Relaxed structures from a DFT study of gaseous MgEtCl; name: chloro(ethyl)magnesium

They can include metastable forms and fragments. An ion may have rearranged or come apart. Learned potentials proposed many of the starting structures.

The neutral form of MgEtCl (2 C, 1 Cl, 5 H and 1 Mg atoms, singlet), relaxed in ωB97X-D3(BJ):
9
pbc="F F F"
Mg -1.652 0.646 -0.692
C 0.779 -0.702 0.611
C 0.381 0.478 -0.292
H 0.299 -0.644 1.594
H 1.86 -0.743 0.788
H 0.493 -1.665 0.175
H 0.917 0.407 -1.247
H 0.725 1.418 0.158
Cl -3.801 0.805 -1.095

The cation of MgEtCl (2 C, 1 Cl, 5 H and 1 Mg atoms, charge +1, doublet), relaxed in ωB97X-D3(BJ):
9
pbc="F F F"
Mg -1.354 0.277 -0.883
C 0.455 -0.486 0.641
C 0.779 0.695 -0.222
H -0.329 -0.306 1.39
H 1.356 -0.705 1.243
H 0.27 -1.42 0.091
H 1.39 0.557 -1.112
H 0.771 1.694 0.212
Cl -3.338 -0.306 -1.359

The anion of MgEtCl (2 C, 1 Cl, 5 H and 1 Mg atoms, charge -1, doublet), relaxed in ωB97X-D3(BJ):
9
pbc="F F F"
Mg 0.955 -0.616 1.809
C -0.598 0.367 -0.693
C 0.838 0.103 -0.215
H -1.226 -0.523 -0.573
H -1.078 1.154 -0.098
H -0.671 0.677 -1.749
H 1.446 1.012 -0.333
H 1.312 -0.647 -0.867
Cl -0.979 -1.528 2.718
